Relaxed surfaces of WRu3 (P-6m2)

Miller indices refer to the conventional cell with roughly a = 2.8 Å, c = 8.8 Å. A slab's termination, or an adsorbate's site, needn't be the most stable one. Unless it was free, the lattice is the bulk crystal's, which may come from another functional.

A (0001) slab (3 Ru and 1 W atoms), relaxed in RPBE with the first 2 atoms held:
4
Lattice="2.7684 0 0 -1.3842 2.3975 0 0 0 21.3917" pbc="T T F"
Ru 0 0 6.211
Ru 0 1.598 8.269
W 0 0 10.59
Ru 0 1.598 12.673

A (0001) slab with CO added as an adsorbate (1 C, 1 O, 12 Ru and 4 W atoms), relaxed in RPBE with the first 8 atoms held:
18
Lattice="5.5367 0 0 -2.7684 4.795 0 0 0 21.3917" pbc="T T F"
Ru 0 1.598 6.284
Ru 2.768 1.598 6.284
Ru -1.384 3.996 6.284
Ru 1.384 3.996 6.284
W 0 0 8.371
W 2.768 0 8.371
W -1.384 2.397 8.371
W 1.384 2.397 8.371
Ru 0 1.608 10.692
Ru 2.768 1.601 10.688
Ru -1.377 3.994 10.692
Ru 1.377 3.994 10.692
Ru 2.768 0.036 12.729
Ru 1.413 2.384 12.729
Ru 4.124 2.384 12.729
Ru 0 0.003 12.898
C 0 0.011 14.799
O 0 0.018 15.963

A (0001) slab with CO added as an adsorbate (1 C, 1 O, 12 Ru and 4 W atoms), relaxed in RPBE with the first 8 atoms held:
18
Lattice="5.5367 0 0 -2.7684 4.795 0 0 0 21.3917" pbc="T T F"
Ru 0 1.598 6.284
Ru 2.768 1.598 6.284
Ru -1.384 3.996 6.284
Ru 1.384 3.996 6.284
W 0 0 8.371
W 2.768 0 8.371
W -1.384 2.397 8.371
W 1.384 2.397 8.371
Ru -1.384 3.996 10.637
Ru 0.009 1.604 10.686
Ru 2.76 1.603 10.686
Ru 1.384 3.985 10.686
Ru 1.384 2.397 12.717
Ru 2.837 0.039 12.785
Ru 5.468 0.04 12.784
Ru 4.153 2.318 12.785
C -1.384 3.996 14.103
O -1.385 3.997 15.307

A (0001) slab with CO added as an adsorbate (1 C, 1 O, 12 Ru and 4 W atoms), relaxed in RPBE with the first 8 atoms held:
18
Lattice="5.5367 0 0 -2.7684 4.795 0 0 0 21.3917" pbc="T T F"
Ru 0 0 6.211
Ru 2.768 0 6.211
Ru -1.384 2.397 6.211
Ru 1.384 2.397 6.211
Ru 0 1.598 8.269
Ru 2.768 1.598 8.269
Ru -1.384 3.996 8.269
Ru 1.384 3.996 8.269
W 4.152 2.397 10.455
W 0.001 0.002 10.62
W 2.765 0.002 10.62
W 1.383 2.396 10.62
Ru -0.005 1.602 12.748
Ru 2.771 1.602 12.749
Ru 1.383 3.997 12.669
Ru -1.386 3.994 12.75
C 1.384 0.795 14.148
O 1.382 0.805 15.344
